Relaxed structures from a DFT study of an adatom of In on free-standing monolayer 2H-MoTe2

They can include metastable forms and reference structures, such as a clean host or a free molecule. Learned potentials proposed many of the starting structures, and made any amorphous part.

A slab (InMo36Te72, charge -1), relaxed in HSE06:
109
Lattice="21.0747 0 0 -10.5374 18.2512 0 0 0 20" pbc="T T F"
Te 3.629 1.966 7.001
Te 10.548 2.017 7.122
Te 14.035 2.023 7.123
Te 17.516 2.03 7.104
Te 5.258 5.038 7.13
Te -1.81 5.101 7.117
Te 8.78 5.062 7.114
Te 12.28 5.07 7.132
Te 15.782 5.064 7.148
Te -3.517 8.137 7.145
Te -0.013 8.129 7.099
Te 3.498 8.079 7.114
Te 7.009 8.093 7.146
Te 10.528 8.114 7.127
Te 14.041 8.119 7.122
Te 1.763 11.137 7.148
Te 5.271 11.145 7.126
Te -5.271 11.168 7.128
Te -1.751 11.167 7.117
Te 8.781 11.157 7.127
Te 12.288 11.167 7.142
Te -7.025 14.21 7.129
Te -3.496 14.197 7.139
Te 0.019 14.192 7.125
Te 3.529 14.193 7.126
Te 7.042 14.203 7.146
Te 10.544 14.222 7.145
Te -5.22 17.22 7.131
Te -1.723 17.224 7.113
Te 1.767 17.228 7.129
Te 7.051 2.015 7.159
Te 5.282 17.248 7.154
Te -8.752 17.295 7.207
Te 8.8 17.272 7.15
Te -0.007 2.123 7.258
Te 1.697 4.981 7.257
Mo 14.038 0.007 8.92
Mo 17.569 0.041 8.935
Mo 3.649 0.072 8.932
Mo 2.052 2.814 8.934
Mo 5.247 2.998 8.926
Mo 8.822 3.05 8.915
Mo 12.289 3.031 8.915
Mo 15.774 3.007 8.927
Mo 19.122 3.124 8.938
Mo 7.029 6.042 8.914
Mo 3.542 6.089 8.917
Mo 10.517 6.084 8.912
Mo 14.024 6.099 8.915
Mo 17.534 6.104 8.921
Mo -0.14 6.172 8.927
Mo 1.749 9.086 8.916
Mo 5.237 9.121 8.913
Mo 8.779 9.132 8.913
Mo 12.288 9.124 8.914
Mo 15.783 9.147 8.914
Mo -1.732 9.166 8.917
Mo -7.018 12.187 8.919
Mo -3.501 12.166 8.915
Mo -0.006 12.174 8.914
Mo 3.531 12.172 8.915
Mo 7.028 12.156 8.919
Mo 10.524 12.181 8.924
Mo -8.765 15.195 8.935
Mo -5.261 15.198 8.923
Mo -1.725 15.215 8.916
Mo 1.774 15.2 8.915
Mo 5.275 15.206 8.924
Mo 8.794 15.225 8.937
Mo -3.456 18.208 8.92
Mo 0.01 18.239 8.915
Mo 21.036 0.018 8.963
Te -0.001 2.174 10.601
Te 1.711 5.003 10.595
Te 7.062 2.016 10.68
Te 10.548 2.017 10.707
Te 14.023 2.023 10.717
Te 5.264 5.048 10.708
Te -1.821 5.123 10.739
Te 8.782 5.063 10.712
Te 12.277 5.071 10.694
Te 15.775 5.073 10.693
Te -3.52 8.145 10.688
Te -0.012 8.141 10.74
Te 3.501 8.084 10.716
Te 7.009 8.094 10.68
Te 10.528 8.112 10.698
Te 14.04 8.119 10.705
Te 1.762 11.138 10.681
Te 5.267 11.14 10.704
Te 8.777 11.147 10.709
Te -5.267 11.164 10.702
Te -1.751 11.169 10.713
Te 12.292 11.157 10.694
Te -7.011 14.193 10.721
Te -3.489 14.192 10.697
Te 0.019 14.19 10.705
Te 3.522 14.189 10.71
Te 7.028 14.186 10.705
Te 10.545 14.198 10.72
Te -5.202 17.216 10.717
Te -1.718 17.223 10.72
Te 1.762 17.226 10.703
Te 5.262 17.245 10.697
Te 8.756 17.246 10.736
Te -8.711 17.271 10.668
Te 17.498 2.037 10.766
Te 3.642 1.972 10.866
In 0.126 0.237 12.999

A slab (InMo36Te72, charge -1, net moment 4 μB), relaxed in HSE06:
109
Lattice="21.0747 0 0 -10.5374 18.2512 0 0 0 20" pbc="T T F"
Te 17.517 2.106 7.021
Te 3.437 14.151 7.04
Te 3.582 2.001 7.099
Te 7.054 2.025 7.139
Te 10.553 2.019 7.139
Te 14.049 2.033 7.137
Te 5.28 5.058 7.146
Te 8.79 5.071 7.127
Te 12.291 5.077 7.129
Te -3.512 8.125 7.136
Te -0.005 8.135 7.112
Te 3.512 8.109 7.127
Te 7.027 8.122 7.149
Te 10.543 8.114 7.129
Te 14.057 8.117 7.128
Te 1.748 11.142 7.146
Te -5.263 11.157 7.13
Te -1.763 11.157 7.127
Te 5.263 11.167 7.134
Te 8.799 11.17 7.142
Te -3.512 14.195 7.134
Te -0.015 14.194 7.138
Te 10.625 14.16 7.063
Te -1.748 17.233 7.124
Te 1.761 17.22 7.134
Te -1.76 5.101 7.16
Te 1.756 5.066 7.179
Te 15.791 5.08 7.153
Te 12.307 11.147 7.15
Te -7.01 14.2 7.151
Te 7.037 14.244 7.229
Te -5.253 17.238 7.151
Te 5.304 17.222 7.231
Te -8.788 17.254 7.195
Te -0.009 2.092 7.251
Te 8.754 17.24 7.255
Mo 3.554 0.022 8.947
Mo 14.004 0.024 8.926
Mo 17.543 0.287 8.948
Mo 1.946 3.002 8.948
Mo 5.298 3.015 8.934
Mo 8.803 3.047 8.92
Mo 15.81 3.035 8.936
Mo 12.3 3.056 8.92
Mo 19.127 3.064 8.949
Mo 3.541 6.103 8.926
Mo 7.042 6.077 8.92
Mo 10.537 6.087 8.918
Mo 14.029 6.102 8.921
Mo 17.542 6.116 8.928
Mo -0.015 6.168 8.934
Mo -5.269 9.14 8.921
Mo -1.747 9.143 8.922
Mo 1.749 9.108 8.921
Mo 5.249 9.14 8.919
Mo 8.805 9.137 8.921
Mo 12.303 9.111 8.921
Mo 7.028 12.13 8.926
Mo -7.003 12.164 8.928
Mo -3.512 12.168 8.922
Mo -0.019 12.165 8.919
Mo 3.496 12.19 8.921
Mo 10.565 12.191 8.936
Mo 5.045 15.079 8.93
Mo 9.017 15.079 8.95
Mo -5.252 15.208 8.933
Mo -1.767 15.216 8.921
Mo 1.761 15.178 8.921
Mo 12.298 15.173 8.949
Mo -3.481 18.248 8.926
Mo 0 18.228 8.919
Mo 0.024 0.017 8.987
Te 7.018 14.221 10.641
Te 5.276 17.218 10.638
Te 8.704 17.215 10.649
Te 7.068 2.026 10.713
Te 10.553 2.019 10.699
Te 14.035 2.033 10.716
Te -0.01 2.154 10.653
Te -1.771 5.126 10.713
Te 1.769 5.091 10.691
Te 5.288 5.069 10.706
Te 8.792 5.072 10.71
Te 12.287 5.077 10.71
Te 15.783 5.091 10.703
Te -3.514 8.133 10.71
Te -0.004 8.148 10.739
Te 3.515 8.117 10.716
Te 7.027 8.122 10.69
Te 10.542 8.111 10.71
Te 14.056 8.117 10.713
Te 1.746 11.144 10.694
Te 12.313 11.134 10.705
Te -5.257 11.152 10.716
Te -1.761 11.159 10.714
Te 5.258 11.161 10.708
Te 8.791 11.158 10.712
Te -6.992 14.182 10.72
Te -3.502 14.19 10.715
Te -0.015 14.192 10.701
Te -8.731 17.224 10.722
Te -5.228 17.234 10.717
Te -1.741 17.231 10.719
Te 1.754 17.219 10.708
Te 3.604 2.01 10.79
Te 3.428 14.146 10.808
Te 10.626 14.136 10.831
Te 17.497 2.115 10.874
In 20.951 0.098 12.979

A slab (InMo36Te72, charge -1), relaxed in HSE06:
109
Lattice="21.0747 0 0 -10.5374 18.2512 0 0 0 20" pbc="T T F"
Te 17.49 2.07 7.03
Te 3.568 1.996 7.088
Te 7.043 2.02 7.124
Te 10.539 2.021 7.119
Te 14.035 2.037 7.129
Te 5.274 5.053 7.133
Te 8.784 5.067 7.117
Te 12.287 5.074 7.115
Te 15.791 5.079 7.129
Te -3.508 8.12 7.119
Te 0 8.138 7.096
Te 3.51 8.109 7.121
Te 7.025 8.112 7.127
Te 10.541 8.11 7.117
Te 14.057 8.114 7.119
Te 12.31 11.142 7.124
Te -5.262 11.156 7.116
Te -1.758 11.158 7.121
Te 1.757 11.154 7.126
Te 5.27 11.158 7.121
Te 8.798 11.158 7.133
Te -7.022 14.196 7.139
Te -3.513 14.196 7.122
Te -0.005 14.195 7.121
Te 3.49 14.183 7.097
Te 10.593 14.162 7.087
Te -5.268 17.235 7.138
Te -1.755 17.231 7.116
Te 1.752 17.23 7.12
Te -0.018 2.075 7.231
Te -1.76 5.078 7.16
Te 1.754 5.061 7.159
Te 7.031 14.202 7.16
Te 5.259 17.237 7.16
Te 8.732 17.228 7.232
Te -8.809 17.253 7.176
Mo 3.533 0.016 8.933
Mo 14.011 0.012 8.913
Mo 17.48 0.19 8.932
Mo 1.931 3.001 8.933
Mo 5.29 3.01 8.92
Mo 8.793 3.04 8.907
Mo 15.794 3.049 8.92
Mo 19.114 3.018 8.932
Mo 12.278 3.053 8.907
Mo 3.534 6.093 8.913
Mo 7.034 6.075 8.907
Mo 10.537 6.084 8.905
Mo 14.033 6.091 8.907
Mo 17.533 6.112 8.912
Mo 0.001 6.173 8.919
Mo -5.262 9.137 8.906
Mo -1.746 9.134 8.908
Mo 1.747 9.125 8.909
Mo 5.261 9.131 8.906
Mo 8.794 9.122 8.907
Mo 12.301 9.117 8.907
Mo 7.028 12.144 8.913
Mo -7.01 12.156 8.913
Mo -3.514 12.171 8.908
Mo -0.005 12.171 8.907
Mo 3.509 12.176 8.909
Mo 10.576 12.165 8.92
Mo 8.906 15.077 8.934
Mo -5.26 15.205 8.918
Mo -1.76 15.209 8.908
Mo 1.753 15.197 8.909
Mo 5.192 15.166 8.92
Mo 12.29 15.182 8.933
Mo -3.495 18.245 8.913
Mo -0.006 18.24 8.907
Mo -0.002 0.001 8.972
Te -0.02 2.137 10.642
Te 8.676 17.199 10.641
Te 7.056 2.021 10.701
Te 10.539 2.021 10.693
Te 14.021 2.038 10.697
Te -1.771 5.102 10.681
Te 1.766 5.086 10.683
Te 5.281 5.063 10.692
Te 8.787 5.069 10.694
Te 12.285 5.075 10.696
Te 15.784 5.09 10.697
Te -3.511 8.126 10.697
Te 0 8.149 10.728
Te 3.513 8.116 10.695
Te 7.025 8.112 10.685
Te 10.541 8.107 10.694
Te 14.057 8.114 10.693
Te 8.793 11.146 10.692
Te 12.316 11.13 10.701
Te -5.257 11.15 10.701
Te -1.757 11.159 10.694
Te 1.755 11.154 10.689
Te 5.266 11.152 10.696
Te -7.005 14.178 10.702
Te -3.505 14.191 10.701
Te -0.005 14.193 10.694
Te 3.479 14.177 10.728
Te 7.015 14.179 10.683
Te -8.753 17.22 10.712
Te -5.244 17.23 10.702
Te -1.748 17.23 10.701
Te 1.744 17.229 10.698
Te 5.233 17.236 10.682
Te 3.59 2.006 10.773
Te 17.472 2.081 10.833
Te 10.596 14.138 10.775
In 20.915 0.09 12.97

A slab (InMo36Te72, charge -2, net moment 1 μB), relaxed in r2SCAN+rVV10:
109
Lattice="21.2375 0 0 -10.6187 18.3922 0 0 0 20" pbc="T T F"
Te 14.122 2.007 7.123
Te 0.064 2.107 7.051
Te -3.53 8.2 7.146
Te -7.046 14.286 7.126
Te 7.025 14.267 7.119
Te 3.551 2.048 7.167
Te 7.077 2.033 7.165
Te 10.61 2.033 7.168
Te -1.755 5.143 7.179
Te 1.784 5.117 7.185
Te 5.318 5.11 7.159
Te 8.855 5.103 7.159
Te 12.399 5.087 7.177
Te 15.955 5.094 7.204
Te 0.001 8.19 7.163
Te 3.537 8.176 7.159
Te 7.082 8.171 7.163
Te 10.628 8.173 7.168
Te 14.171 8.168 7.162
Te -5.302 11.237 7.167
Te -1.766 11.248 7.16
Te 1.763 11.239 7.161
Te 5.298 11.228 7.173
Te 8.839 11.244 7.173
Te 12.394 11.245 7.167
Te -3.534 14.305 7.166
Te -0.001 14.303 7.161
Te 3.531 14.297 7.178
Te 10.609 14.322 7.209
Te -8.871 17.374 7.229
Te -5.313 17.361 7.16
Te -1.774 17.362 7.157
Te 1.768 17.363 7.182
Te 5.322 17.363 7.204
Te 17.748 2.091 7.283
Te 8.894 17.36 7.261
Mo 3.578 0.016 8.96
Mo 14.135 0.02 8.976
Mo 0.04 0.253 8.976
Mo 12.388 3.024 8.966
Mo 15.765 3.022 8.976
Mo -1.521 3.11 8.976
Mo 1.77 3.051 8.969
Mo 5.321 3.073 8.955
Mo 8.843 3.061 8.954
Mo 3.566 6.146 8.957
Mo 7.087 6.126 8.953
Mo 10.619 6.121 8.954
Mo 14.157 6.137 8.959
Mo -3.511 6.211 8.968
Mo 0.017 6.169 8.963
Mo -5.293 9.194 8.957
Mo -1.775 9.216 8.958
Mo 1.773 9.205 8.957
Mo 5.304 9.182 8.956
Mo 8.847 9.192 8.955
Mo 12.404 9.196 8.954
Mo 3.521 12.247 8.962
Mo 10.617 12.239 8.96
Mo -7.06 12.273 8.956
Mo -3.53 12.263 8.955
Mo -0.002 12.266 8.957
Mo 7.052 12.265 8.969
Mo 8.702 15.197 8.977
Mo -8.749 15.256 8.966
Mo -5.312 15.312 8.956
Mo -1.763 15.327 8.956
Mo 1.755 15.314 8.966
Mo 5.316 15.267 8.977
Mo -3.537 18.375 8.954
Mo -0.021 18.382 8.96
Mo 7.058 18.363 9.001
Te 7.078 2.033 10.744
Te 17.745 2.144 10.666
Te 1.792 5.126 10.74
Te 8.853 5.104 10.747
Te 12.392 5.097 10.741
Te 15.943 5.114 10.729
Te 7.083 8.168 10.746
Te 10.628 8.172 10.739
Te 14.167 8.173 10.749
Te -5.301 11.238 10.745
Te 8.845 11.233 10.748
Te 12.398 11.24 10.745
Te -3.534 14.304 10.745
Te 10.622 14.301 10.725
Te 8.944 17.335 10.69
Te -8.848 17.372 10.705
Te 3.563 2.048 10.755
Te 10.599 2.034 10.751
Te 14.103 2.017 10.828
Te 5.321 5.111 10.75
Te -1.747 5.162 10.758
Te -3.532 8.211 10.775
Te 0.003 8.197 10.754
Te 3.538 8.176 10.754
Te -1.767 11.249 10.753
Te 1.759 11.236 10.755
Te 5.293 11.217 10.751
Te 7.022 14.246 10.836
Te -7.037 14.28 10.793
Te -0.009 14.3 10.758
Te 3.518 14.282 10.757
Te 5.274 17.339 10.767
Te -5.307 17.361 10.752
Te -1.78 17.362 10.756
Te 1.747 17.361 10.751
Te 0.078 2.116 10.905
In 17.842 0.108 12.949

A slab (InMo36Te72, charge -2, net moment 1 μB), relaxed in r2SCAN+rVV10:
109
Lattice="21.2375 0 0 -10.6187 18.3922 0 0 0 20" pbc="T T F"
Te 17.605 2.068 7.049
Te 3.594 2.016 7.123
Te -0.005 8.213 7.131
Te 3.506 14.3 7.149
Te 10.663 14.292 7.126
Te 7.091 2.04 7.174
Te 10.613 2.041 7.161
Te 14.139 2.053 7.188
Te -1.767 5.09 7.231
Te 1.755 5.094 7.21
Te 5.306 5.098 7.176
Te 8.845 5.113 7.167
Te 12.378 5.117 7.162
Te 15.913 5.117 7.17
Te -3.535 8.176 7.164
Te 3.527 8.177 7.171
Te 7.071 8.183 7.171
Te 10.616 8.183 7.163
Te 14.163 8.179 7.168
Te -5.305 11.24 7.16
Te -1.778 11.244 7.17
Te 1.763 11.248 7.17
Te 12.398 11.238 7.171
Te 5.304 11.254 7.166
Te 8.858 11.26 7.18
Te -7.077 14.306 7.185
Te -3.542 14.305 7.164
Te -0.014 14.305 7.163
Te 7.073 14.336 7.205
Te -8.851 17.383 7.2
Te -5.303 17.368 7.18
Te -1.771 17.364 7.163
Te 1.75 17.364 7.166
Te 5.267 17.366 7.179
Te -0.02 2.088 7.264
Te 8.778 17.393 7.285
Mo 3.581 0.033 8.978
Mo 10.605 -0.002 8.959
Mo 17.526 0.197 8.977
Mo 1.948 3.008 8.979
Mo 5.316 3.04 8.971
Mo 19.219 2.976 8.977
Mo 8.858 3.067 8.959
Mo 12.357 3.081 8.96
Mo 15.937 3.073 8.971
Mo 3.555 6.141 8.963
Mo 7.078 6.131 8.958
Mo 10.614 6.141 8.957
Mo 14.141 6.137 8.959
Mo 17.66 6.157 8.963
Mo 0.008 6.251 8.969
Mo -5.301 9.207 8.958
Mo -1.762 9.202 8.96
Mo 1.745 9.208 8.96
Mo 5.298 9.21 8.957
Mo 8.853 9.201 8.958
Mo 12.39 9.194 8.958
Mo -7.064 12.248 8.963
Mo -3.548 12.268 8.96
Mo -0.011 12.27 8.959
Mo 3.527 12.277 8.96
Mo 7.07 12.258 8.962
Mo 10.651 12.282 8.969
Mo 8.962 15.209 8.977
Mo -5.296 15.321 8.968
Mo -1.778 15.323 8.96
Mo 1.749 15.313 8.961
Mo 5.221 15.311 8.97
Mo 12.378 15.299 8.978
Mo -10.578 18.385 9.001
Mo -3.522 18.384 8.964
Mo 3.493 18.386 8.965
Te -0.023 2.142 10.688
Te 14.128 2.054 10.741
Te -1.777 5.109 10.708
Te 1.767 5.115 10.729
Te 8.847 5.115 10.749
Te 3.53 8.183 10.748
Te 7.072 8.184 10.743
Te 14.163 8.179 10.747
Te -1.777 11.245 10.749
Te 1.762 11.248 10.749
Te 8.853 11.25 10.744
Te 7.062 14.317 10.732
Te 8.735 17.365 10.664
Te 3.612 2.024 10.836
Te 7.101 2.04 10.754
Te 10.613 2.041 10.757
Te 5.312 5.108 10.751
Te 12.376 5.119 10.754
Te 15.907 5.127 10.757
Te -3.538 8.182 10.756
Te -0.005 8.223 10.795
Te 10.616 8.181 10.751
Te -5.302 11.236 10.76
Te 5.301 11.249 10.752
Te 12.402 11.228 10.755
Te -7.065 14.29 10.753
Te -3.536 14.3 10.761
Te -0.015 14.303 10.757
Te 3.498 14.294 10.778
Te 10.664 14.272 10.829
Te -8.807 17.354 10.773
Te -5.284 17.364 10.759
Te -1.766 17.363 10.758
Te 1.744 17.363 10.757
Te 5.247 17.363 10.761
Te 17.592 2.076 10.908
In 21.058 0.075 12.951

A slab (InMo36Te72, charge -2, net moment 3 μB), relaxed in r2SCAN+rVV10:
109
Lattice="21.2375 0 0 -10.6187 18.3922 0 0 0 20" pbc="T T F"
Te 3.575 2 7.137
Te 17.607 2.095 7.059
Te -0.006 8.194 7.15
Te 3.519 14.301 7.15
Te 10.675 14.295 7.135
Te -8.806 17.345 7.142
Te 7.087 2.034 7.163
Te 10.609 2.039 7.161
Te 14.131 2.053 7.177
Te -1.788 5.133 7.177
Te 1.742 5.084 7.196
Te 5.296 5.086 7.179
Te 8.838 5.11 7.162
Te 12.372 5.118 7.156
Te 15.907 5.127 7.177
Te -3.541 8.188 7.159
Te 3.529 8.167 7.166
Te 7.07 8.18 7.166
Te 10.612 8.183 7.162
Te 14.158 8.184 7.162
Te -5.299 11.241 7.157
Te -1.771 11.245 7.162
Te 1.768 11.241 7.164
Te 12.401 11.237 7.163
Te 5.31 11.253 7.165
Te 8.862 11.263 7.179
Te -7.064 14.296 7.184
Te -3.533 14.301 7.157
Te -0.005 14.303 7.161
Te 7.087 14.343 7.198
Te -5.294 17.362 7.184
Te -1.766 17.361 7.157
Te 1.757 17.365 7.159
Te 5.278 17.375 7.176
Te -0.061 2.055 7.304
Te 8.808 17.416 7.304
Mo 14.114 -0.002 8.96
Mo 17.523 0.22 8.975
Mo 1.923 3.024 8.977
Mo 5.318 3.021 8.968
Mo 8.846 3.063 8.955
Mo 12.356 3.083 8.955
Mo 15.913 3.074 8.966
Mo 19.188 3.103 8.975
Mo 3.535 6.131 8.96
Mo 7.073 6.129 8.955
Mo 10.608 6.137 8.952
Mo 14.127 6.149 8.955
Mo -3.561 6.17 8.96
Mo -0.021 6.196 8.966
Mo -5.306 9.21 8.954
Mo -1.768 9.21 8.956
Mo 1.756 9.201 8.956
Mo 5.298 9.203 8.954
Mo 8.848 9.203 8.955
Mo 12.389 9.199 8.955
Mo -7.061 12.239 8.961
Mo -3.537 12.267 8.956
Mo -0.005 12.264 8.955
Mo 3.53 12.271 8.956
Mo 7.076 12.265 8.96
Mo 10.662 12.277 8.968
Mo 8.966 15.214 8.977
Mo -8.832 15.315 8.98
Mo -5.283 15.312 8.966
Mo -1.774 15.321 8.956
Mo 1.758 15.317 8.956
Mo 5.24 15.316 8.966
Mo -10.451 18.295 9.005
Mo -7.061 18.382 8.98
Mo -3.512 18.388 8.961
Mo -0.011 18.383 8.954
Te -0.064 2.109 10.638
Te 8.76 17.392 10.638
Te 10.61 2.039 10.747
Te 14.12 2.055 10.743
Te 1.754 5.105 10.737
Te 5.303 5.097 10.742
Te 8.841 5.112 10.744
Te 15.9 5.136 10.743
Te 3.532 8.173 10.746
Te 7.07 8.18 10.741
Te 10.612 8.18 10.745
Te 14.158 8.184 10.747
Te -1.769 11.246 10.749
Te 1.767 11.241 10.746
Te 5.306 11.247 10.747
Te 8.856 11.252 10.741
Te -0.006 14.301 10.75
Te 7.074 14.322 10.735
Te 3.593 2.011 10.818
Te 7.099 2.035 10.758
Te 12.37 5.119 10.75
Te -1.797 5.152 10.756
Te -3.543 8.193 10.754
Te -0.006 8.204 10.769
Te -5.295 11.236 10.756
Te 12.406 11.226 10.758
Te -7.05 14.277 10.752
Te -3.525 14.296 10.761
Te 3.51 14.295 10.769
Te 10.675 14.274 10.82
Te -8.752 17.314 10.844
Te -5.271 17.359 10.752
Te -1.759 17.359 10.756
Te 1.751 17.364 10.754
Te 5.256 17.373 10.758
Te 17.591 2.104 10.893
In 21.022 0.124 12.941

A slab (InMo36Te72, charge -2, net moment 1 μB), relaxed in HSE06:
109
Lattice="21.0747 0 0 -10.5374 18.2512 0 0 0 20" pbc="T T F"
Te 0.093 2.094 7.04
Te 13.998 1.976 7.12
Te -3.51 8.146 7.136
Te -6.996 14.178 7.125
Te 6.95 14.166 7.12
Te -1.767 17.226 7.15
Te 5.218 17.205 7.142
Te 3.536 2.038 7.166
Te 7.027 2.019 7.159
Te 10.52 2.016 7.159
Te 12.304 5.043 7.177
Te 15.835 5.043 7.208
Te -1.738 5.118 7.168
Te 1.774 5.096 7.174
Te 5.281 5.078 7.151
Te 8.786 5.067 7.156
Te -0.003 8.137 7.155
Te 3.506 8.121 7.157
Te 7.026 8.113 7.156
Te 10.544 8.111 7.167
Te 14.059 8.102 7.158
Te 5.247 11.141 7.158
Te -5.27 11.151 7.163
Te -1.76 11.163 7.157
Te 1.739 11.155 7.151
Te 8.762 11.165 7.171
Te 12.292 11.159 7.159
Te -3.512 14.193 7.158
Te -0.014 14.191 7.153
Te 3.485 14.179 7.175
Te 10.524 14.219 7.198
Te -8.769 17.239 7.192
Te -5.264 17.228 7.152
Te 1.731 17.225 7.179
Te 17.623 2.049 7.306
Te 8.813 17.255 7.289
Mo 3.56 0.006 8.945
Mo 8.777 3.04 8.944
Mo 5.292 3.058 8.942
Mo 0.022 6.139 8.95
Mo 3.542 6.103 8.944
Mo 7.033 6.085 8.941
Mo 10.537 6.072 8.944
Mo -5.262 9.126 8.946
Mo -1.765 9.149 8.947
Mo 1.748 9.145 8.944
Mo 5.263 9.121 8.943
Mo 8.773 9.126 8.943
Mo 12.309 9.129 8.943
Mo 3.487 12.143 8.948
Mo -7.018 12.175 8.944
Mo -3.511 12.171 8.944
Mo -0.008 12.173 8.946
Mo 10.536 12.151 8.946
Mo -5.266 15.196 8.943
Mo -1.758 15.207 8.945
Mo -3.509 18.233 8.942
Mo -0.038 18.244 8.949
Mo 0.127 0.251 8.959
Mo 12.277 2.99 8.957
Mo 15.623 2.975 8.967
Mo -1.468 3.106 8.963
Mo 1.782 3.057 8.952
Mo 14.046 6.091 8.95
Mo -3.483 6.184 8.957
Mo 6.975 12.167 8.953
Mo 8.633 15.075 8.963
Mo -8.686 15.159 8.95
Mo 1.723 15.19 8.954
Mo 5.238 15.179 8.965
Mo 6.864 18.15 8.987
Mo 3.48 18.24 8.967
Te 17.627 2.093 10.609
Te 8.858 17.235 10.623
Te 3.547 2.037 10.726
Te 7.026 2.019 10.725
Te 10.508 2.016 10.74
Te -1.729 5.136 10.746
Te 1.782 5.102 10.723
Te 5.283 5.078 10.733
Te 8.784 5.069 10.73
Te 12.297 5.052 10.722
Te 15.823 5.064 10.706
Te 0 8.142 10.738
Te 3.507 8.121 10.729
Te 7.026 8.111 10.727
Te 10.543 8.112 10.719
Te 14.055 8.109 10.734
Te 5.243 11.131 10.737
Te -5.271 11.154 10.726
Te -1.762 11.165 10.734
Te 1.736 11.151 10.74
Te 8.768 11.156 10.722
Te 12.295 11.155 10.728
Te -3.513 14.193 10.729
Te -0.022 14.187 10.743
Te 3.473 14.162 10.735
Te 10.538 14.199 10.706
Te -8.747 17.236 10.711
Te -5.259 17.227 10.735
Te -1.775 17.225 10.74
Te 1.709 17.221 10.733
Te 13.979 1.984 10.811
Te -3.511 8.157 10.764
Te 6.949 14.144 10.805
Te -6.99 14.174 10.766
Te 5.17 17.177 10.812
Te 0.111 2.101 10.882
In 17.773 0.14 12.96

A slab (InMo36Te72, charge -2, net moment 3 μB), relaxed in HSE06:
109
Lattice="21.0747 0 0 -10.5374 18.2512 0 0 0 20" pbc="T T F"
Te 17.457 2.089 7.041
Te 3.565 1.975 7.124
Te 12.277 5.08 7.149
Te -0.001 8.14 7.132
Te -5.251 11.151 7.148
Te 3.487 14.182 7.132
Te 10.61 14.177 7.124
Te -8.717 17.2 7.129
Te -1.745 17.223 7.149
Te 7.042 2.015 7.156
Te 10.531 2.02 7.156
Te 14.017 2.037 7.168
Te 1.733 5.039 7.201
Te 5.26 5.044 7.175
Te -1.77 5.094 7.18
Te 8.775 5.069 7.155
Te 15.782 5.093 7.167
Te -3.508 8.125 7.152
Te 3.506 8.103 7.158
Te 7.019 8.115 7.165
Te 10.535 8.118 7.154
Te 14.054 8.121 7.157
Te 12.313 11.145 7.156
Te -1.751 11.156 7.155
Te 1.76 11.151 7.161
Te 5.273 11.164 7.158
Te 8.8 11.174 7.175
Te -6.997 14.178 7.177
Te -3.497 14.186 7.15
Te 0 14.19 7.155
Te 7.04 14.231 7.201
Te -5.239 17.222 7.177
Te 1.746 17.226 7.152
Te 5.24 17.237 7.179
Te -0.057 2.034 7.307
Te 8.747 17.284 7.307
Mo 13.999 0.001 8.946
Mo 8.783 3.04 8.942
Mo 12.262 3.06 8.941
Mo -3.54 6.127 8.946
Mo 3.518 6.088 8.948
Mo 7.025 6.076 8.943
Mo 10.528 6.09 8.94
Mo 14.018 6.101 8.941
Mo -5.257 9.14 8.941
Mo -1.747 9.139 8.943
Mo 1.748 9.126 8.944
Mo 5.256 9.133 8.942
Mo 8.788 9.13 8.942
Mo 12.296 9.126 8.942
Mo -6.998 12.139 8.947
Mo -3.504 12.169 8.943
Mo -0.001 12.168 8.942
Mo 3.509 12.174 8.944
Mo 7.024 12.161 8.948
Mo -1.753 15.201 8.943
Mo 1.749 15.194 8.943
Mo -3.474 18.243 8.947
Mo -0.007 18.234 8.941
Mo 17.391 0.248 8.961
Mo 1.934 2.977 8.967
Mo 5.289 2.992 8.955
Mo 15.774 3.061 8.951
Mo 19.018 3.065 8.962
Mo -0.016 6.179 8.953
Mo 10.591 12.175 8.955
Mo 8.927 15.087 8.966
Mo -8.746 15.188 8.967
Mo -5.231 15.188 8.952
Mo 5.178 15.176 8.953
Mo -10.34 18.138 8.991
Mo -6.988 18.231 8.967
Te -0.064 2.082 10.607
Te 8.702 17.265 10.606
Te 7.055 2.016 10.739
Te 10.532 2.02 10.725
Te 14.007 2.038 10.724
Te -1.78 5.114 10.728
Te 1.744 5.062 10.709
Te 5.268 5.053 10.721
Te 8.778 5.07 10.727
Te 12.275 5.08 10.731
Te 15.775 5.102 10.724
Te -3.511 8.131 10.734
Te 3.508 8.109 10.73
Te 7.019 8.115 10.719
Te 10.535 8.115 10.727
Te 14.054 8.121 10.725
Te -5.246 11.146 10.737
Te 12.319 11.134 10.739
Te -1.75 11.157 10.729
Te 1.759 11.152 10.725
Te 5.269 11.159 10.73
Te 8.795 11.163 10.721
Te -6.981 14.159 10.732
Te -3.488 14.181 10.741
Te -0.001 14.188 10.73
Te 7.026 14.21 10.709
Te -5.215 17.218 10.733
Te -1.738 17.222 10.737
Te 1.74 17.226 10.734
Te 5.218 17.236 10.728
Te 3.585 1.983 10.806
Te -0.001 8.151 10.762
Te 3.478 14.177 10.762
Te 10.613 14.155 10.806
Te -8.664 17.17 10.829
Te 17.438 2.099 10.882
In 20.858 0.124 12.959
